Relaxed crystal structures

SrPH (R3m), relaxed in r2SCAN:
{"group": "R3m", "cell": {"a": 4.663, "c": 9.996}, "sites": [["Sr", "3a", 0, 0, 0], ["P", "3a", 0, 0, 0.4993], ["H", "3a", 0, 0, 0.3554]]}

LiZnP (P63mc), relaxed in PBEsol:
{"group": "P6_3mc", "cell": {"a": 3.975, "c": 6.427}, "sites": [["Zn", "2b", "1/3", "2/3", 0], ["P", "2b", "1/3", "2/3", 0.3846], ["Li", "2a", 0, 0, 0.214]]}

LiBeP (P63mc), relaxed in PBEsol:
{"group": "P6_3mc", "cell": {"a": 3.701, "c": 5.941}, "sites": [["Be", "2b", "1/3", "2/3", 0], ["P", "2b", "1/3", "2/3", 0.3927], ["Li", "2a", 0, 0, 0.186]]}

LiCdP (F-43m), relaxed in PBEsol:
{"group": "F-43m", "cell": {"a": 6.036}, "sites": [["P", "4a", 0, 0, 0], ["Cd", "4c", 0.25, 0.25, 0.25], ["Li", "4d", 0.75, 0.75, 0.75]]}

Li3MgCd2P3 (Imm2), relaxed in PBEsol:
{"group": "Imm2", "cell": {"a": 4.254, "b": 12.756, "c": 6.01}, "sites": [["Mg", "2a", 0, 0, 0], ["Cd", "4d", 0, 0.3348, -0.0013], ["P", "4d", 0, 0.1645, 0.245], ["P", "2b", 0, 0.5, 0.2579], ["Li", "2a", 0, 0, 0.5044], ["Li", "4d", 0, 0.3284, 0.497]]}

Li6In2AsP3 (C2), no spin, relaxed in r2SCAN:
{"group": "C2", "cell": {"a": 13.43, "b": 6.075, "c": 6.081, "beta": 116.65}, "sites": [["Li", "4c", 0.1222, 0, 0.3774], ["Li", "4c", 0.1265, 0.0021, 0.8729], ["Li", "4c", 0.1298, 0.494, 0.8788], ["In", "4c", 0.1263, 0.4954, 0.3798], ["As", "2a", 0, 0.7489, 0], ["P", "2b", 0, 0.2517, 0.5], ["P", "4c", 0.2499, 0.7481, 0.7448]]}

Li12In4AsP7 (C2), relaxed in r2SCAN:
{"group": "C2", "cell": {"a": 13.397, "b": 6.052, "c": 12.116, "beta": 116.74}, "sites": [["Li", "4c", 0.1235, 0, 0.1901], ["Li", "4c", 0.1196, -0.0027, 0.6842], ["Li", "4c", 0.125, -0.0029, 0.438], ["Li", "4c", 0.1266, 0.0024, 0.9359], ["Li", "4c", 0.1293, 0.4979, 0.4401], ["Li", "4c", 0.1297, 0.494, 0.9389], ["In", "4c", 0.1271, 0.4954, 0.1905], ["In", "4c", 0.1241, 0.4973, 0.6867], ["As", "2a", 0, 0.75, 0], ["P", "2b", 0, 0.7429, 0.5], ["P", "4c", 0.0004, 0.2517, 0.2511], ["P", "4c", 0.2511, 0.7475, 0.3742], ["P", "4c", 0.2488, 0.7477, 0.8711]]}
